Relaxed structures: Pnma PtGe(001) on P63/mmc Mg(10-11)

6 cells of PtGe(001) on 7 of Mg(10-11), with [100] along [10-1-2]; the film is strained by +2.5% and −1.3% in the plane and −0.4% along its normal. The learned potential PET-MAD placed the film on the substrate, for up to three pairs of terminations. DFT then relaxed up to 6 Å on each side of the interface, with the rest of the substrate held and the rest of the film rigid, and the same atoms of each slab alone.

The interface (48 Ge, 70 Mg and 48 Pt atoms), relaxed in r2SCAN+rVV10:
166
Lattice="0 11.8023 0 -10.9962 -5.9012 0 0 0 35.84" pbc="T T F"
Mg -10.992 -4.403 6.761
Mg -9.421 1.499 6.761
Mg -6.28 1.499 6.761
Mg -3.138 1.499 6.761
Mg -7.851 7.4 6.761
Mg -4.709 7.4 6.761
Mg -1.567 7.4 6.761
Mg -10.992 -1.214 7.107
Mg -7.851 -1.214 7.107
Mg -4.709 -1.214 7.107
Mg -9.422 4.687 7.107
Mg -6.28 4.687 7.107
Mg -3.138 4.687 7.107
Mg -1.567 10.588 7.107
Mg -9.421 -3.069 9.144
Mg -6.28 -3.069 9.144
Mg -10.992 2.832 9.144
Mg -7.851 2.832 9.144
Mg -4.709 2.832 9.144
Mg -1.567 2.832 9.144
Mg -3.138 8.733 9.144
Mg -9.424 0.087 9.565
Mg -6.282 0.087 9.565
Mg -3.141 0.087 9.565
Mg 0.001 0.087 9.565
Mg -7.853 5.988 9.565
Mg -4.711 5.988 9.565
Mg -1.57 5.988 9.565
Mg -7.854 -1.766 11.572
Mg -4.713 -1.766 11.572
Mg -9.425 4.136 11.572
Mg -6.284 4.136 11.572
Mg -3.142 4.136 11.572
Mg 0 4.136 11.572
Mg -1.571 10.037 11.572
Mg -9.425 -4.507 11.974
Mg -7.854 1.394 11.974
Mg -4.713 1.394 11.974
Mg -1.571 1.394 11.974
Mg -6.284 7.295 11.974
Mg -3.142 7.295 11.974
Mg 0 7.295 11.974
Mg -9.42 -0.514 13.939
Mg -10.985 5.389 13.94
Mg -7.844 5.376 13.895
Mg -4.709 5.384 13.883
Mg -1.569 5.374 13.894
Mg -6.275 -0.491 14.002
Mg -3.128 -0.493 14.006
Mg -10.884 -3.154 14.413
Mg -7.75 -3.192 14.435
Mg -9.53 2.756 14.42
Mg -6.322 2.782 14.447
Mg -3.093 2.778 14.443
Mg -1.663 8.618 14.437
Mg -4.705 8.616 14.481
Mg -7.987 0.874 16.172
Mg -4.702 0.924 16.188
Mg -1.423 0.868 16.172
Mg -6.259 6.391 16.25
Mg -3.171 6.404 16.243
Mg -9.311 6.602 16.176
Mg -0.113 6.622 16.177
Mg -9.213 -1.779 16.987
Mg -4.713 3.934 17.005
Mg -8.076 3.98 16.99
Mg -1.36 3.989 16.99
Mg -0.219 10.013 16.973
Mg -6.255 -1.382 17.27
Mg -3.162 -1.383 17.27
Ge -10.331 -3.924 18.227
Ge -10.08 1.99 18.233
Ge -6.507 2.001 18.199
Ge -2.91 1.997 18.197
Ge -6.588 7.969 18.23
Ge -2.821 7.966 18.233
Pt -8.34 6.109 18.734
Pt -4.697 6.123 18.683
Pt -1.056 6.108 18.735
Pt -8.32 0.139 18.773
Pt -1.099 0.133 18.773
Pt -4.711 0.221 18.857
Pt -4.708 9.11 19.535
Pt -8.42 -2.734 19.559
Pt -8.325 3.159 19.612
Pt -4.7 3.158 19.614
Pt -1.074 3.16 19.609
Pt -0.99 9.065 19.562
Ge -10.23 -0.928 20.096
Ge -10.166 4.971 20.088
Ge -6.503 4.973 20.071
Ge -2.889 4.973 20.072
Ge -6.545 -0.927 20.212
Ge -2.867 -0.93 20.213
Ge -4.695 7.214 21.133
Ge -8.354 1.287 21.214
Ge -1.036 1.279 21.204
Ge -8.367 7.198 21.168
Ge -1.023 7.201 21.175
Ge -4.696 1.304 21.262
Pt -6.542 -2.776 21.872
Pt -10.214 -2.735 21.872
Pt -10.18 3.17 21.873
Pt -6.522 3.178 21.885
Pt -2.872 3.175 21.884
Pt -2.855 9.025 21.873
Pt -10.203 0.201 22.528
Pt -10.178 6.11 22.527
Pt -6.514 6.114 22.507
Pt -2.871 6.111 22.507
Pt -6.531 0.182 22.572
Pt -2.853 0.185 22.572
Ge -8.377 -1.65 23.186
Ge -4.698 -1.66 23.188
Ge -8.355 4.269 23.182
Ge -4.697 4.273 23.186
Ge -1.042 4.268 23.184
Ge -1.019 10.154 23.184
Ge -10.191 -3.866 24.228
Ge -10.191 2.035 24.228
Ge -6.526 2.035 24.228
Ge -2.861 2.035 24.228
Ge -6.526 7.936 24.228
Ge -2.861 7.936 24.228
Pt -8.36 0.191 24.88
Pt -4.695 0.191 24.88
Pt -1.029 0.191 24.88
Pt -8.36 6.092 24.88
Pt -4.695 6.092 24.88
Pt -1.029 6.092 24.88
Pt -8.361 -2.771 25.542
Pt -8.361 3.13 25.542
Pt -4.696 3.13 25.542
Pt -1.03 3.13 25.542
Pt -4.696 9.031 25.542
Pt -1.03 9.031 25.542
Ge -10.192 -0.943 26.181
Ge -6.527 -0.943 26.181
Ge -2.861 -0.943 26.181
Ge -10.192 4.958 26.181
Ge -6.527 4.958 26.181
Ge -2.861 4.958 26.181
Ge -8.358 1.346 27.321
Ge -4.693 1.346 27.321
Ge -1.028 1.346 27.321
Ge -8.358 7.247 27.321
Ge -4.693 7.247 27.321
Ge -1.028 7.247 27.321
Pt -10.196 -2.773 27.868
Pt -6.531 -2.773 27.868
Pt -10.196 3.128 27.868
Pt -6.531 3.128 27.868
Pt -2.865 3.128 27.868
Pt -2.865 9.029 27.868
Pt -10.194 0.109 28.455
Pt -6.528 0.109 28.455
Pt -2.863 0.109 28.455
Pt -10.194 6.01 28.455
Pt -6.528 6.01 28.455
Pt -2.863 6.01 28.455
Ge -8.358 -1.589 29.131
Ge -4.692 -1.589 29.131
Ge -8.358 4.312 29.131
Ge -4.692 4.312 29.131
Ge -1.027 4.312 29.131
Ge -1.027 10.213 29.131

The strained slab of Pnma PtGe(001) alone (48 Ge and 48 Pt atoms), relaxed in r2SCAN+rVV10:
96
Lattice="0 11.8023 0 -10.9962 -5.9012 0 0 0 24" pbc="T T F"
Ge -10.204 -3.873 6.334
Ge -6.539 2.019 6.333
Ge -2.875 7.914 6.331
Ge -10.206 1.859 6.486
Ge -2.874 1.862 6.487
Ge -6.538 7.765 6.486
Pt -8.23 0.248 7.359
Pt -4.833 0.22 7.354
Pt -0.893 0.256 7.359
Pt -8.512 6.122 7.356
Pt -1.167 6.115 7.355
Pt -4.574 6.152 7.358
Pt -8.411 -2.863 7.766
Pt -4.752 3.039 7.764
Pt -8.346 3.056 7.761
Pt -1.022 3.061 7.761
Pt -1.092 8.934 7.764
Pt -4.676 8.96 7.759
Ge -6.546 -1.19 8.326
Ge -10.194 -0.979 8.289
Ge -2.861 -0.974 8.288
Ge -10.219 4.701 8.318
Ge -2.889 4.716 8.329
Ge -6.539 4.926 8.288
Ge -8.346 1.339 9.568
Ge -4.745 1.326 9.566
Ge -1.016 1.342 9.568
Ge -8.411 7.226 9.567
Ge -4.681 7.242 9.567
Ge -1.08 7.224 9.567
Pt -6.562 -2.799 10.202
Pt -10.226 -2.716 10.16
Pt -10.23 3.102 10.202
Pt -2.9 3.102 10.202
Pt -6.562 3.186 10.16
Pt -2.895 9.087 10.16
Pt -10.197 0.189 10.82
Pt -2.867 0.189 10.819
Pt -6.534 6.09 10.819
Pt -6.542 0.179 10.87
Pt -10.209 6.08 10.871
Pt -2.879 6.079 10.87
Ge -8.388 -1.646 11.49
Ge -4.722 -1.645 11.49
Ge -8.39 4.257 11.49
Ge -4.725 4.256 11.491
Ge -1.058 4.257 11.49
Ge -1.058 10.157 11.49
Ge -10.201 -3.886 12.544
Ge -10.201 2.016 12.544
Ge -6.536 2.016 12.544
Ge -2.87 2.016 12.544
Ge -6.536 7.917 12.544
Ge -2.87 7.917 12.544
Pt -8.37 0.172 13.196
Pt -4.705 0.172 13.196
Pt -1.039 0.172 13.196
Pt -8.37 6.073 13.196
Pt -4.705 6.073 13.196
Pt -1.039 6.073 13.196
Pt -8.371 -2.79 13.859
Pt -8.371 3.111 13.859
Pt -4.705 3.111 13.859
Pt -1.04 3.111 13.859
Pt -4.705 9.012 13.859
Pt -1.04 9.012 13.859
Ge -10.202 -0.962 14.498
Ge -6.536 -0.962 14.498
Ge -2.871 -0.962 14.498
Ge -10.202 4.939 14.498
Ge -6.536 4.939 14.498
Ge -2.871 4.939 14.498
Ge -8.368 1.327 15.637
Ge -4.702 1.327 15.637
Ge -1.037 1.327 15.637
Ge -8.368 7.228 15.637
Ge -4.702 7.228 15.637
Ge -1.037 7.228 15.637
Pt -10.206 -2.792 16.185
Pt -6.54 -2.792 16.185
Pt -10.206 3.109 16.185
Pt -6.54 3.109 16.185
Pt -2.875 3.109 16.185
Pt -2.875 9.01 16.185
Pt -10.203 0.09 16.772
Pt -6.538 0.09 16.772
Pt -2.873 0.089 16.772
Pt -10.203 5.991 16.772
Pt -6.538 5.991 16.772
Pt -2.873 5.991 16.772
Ge -8.367 -1.608 17.448
Ge -4.702 -1.608 17.448
Ge -8.367 4.293 17.448
Ge -4.702 4.293 17.448
Ge -1.037 4.293 17.448
Ge -1.037 10.194 17.448
